Relaxed surfaces of YLu2N3 (P-3m1)

Miller indices refer to the conventional cell with roughly a = 3.4 Å, c = 8.3 Å. A slab's termination, or an adsorbate's site, needn't be the most stable one. Unless it was free, the lattice is the bulk crystal's, which may come from another functional.

A (10-12) slab (10 Lu, 15 N and 5 Y atoms), relaxed in r2SCAN:
30
Lattice="3.3868 0 0 0 10.1619 0 0 0 24.9341" pbc="T T F"
N 1.693 5.045 7.732
Y 0 6.789 7.672
Lu 0 0.015 7.782
N 1.693 1.684 7.79
Lu 0 3.356 7.755
N 1.693 8.508 7.777
N 0 3.35 10.039
Lu 1.693 1.676 10.078
Y 1.693 5.097 10.062
N 0 6.817 10.065
Lu 1.693 8.474 10.075
N 0 10.159 10.069
N 1.693 1.653 12.445
Y 0 3.389 12.467
N 1.693 5.125 12.489
Lu 0 6.799 12.479
N 1.693 8.47 12.467
Lu 0 10.141 12.455
Y 1.693 1.682 14.872
N 0 3.429 14.896
Lu 1.693 5.103 14.856
N 0 6.781 14.865
Lu 1.693 8.466 14.859
N 0 10.123 14.869
N 1.693 5.094 17.145
N 1.693 1.733 17.202
Lu 0 3.422 17.18
Lu 0 6.763 17.153
N 1.693 8.432 17.157
Y 0 10.151 17.262
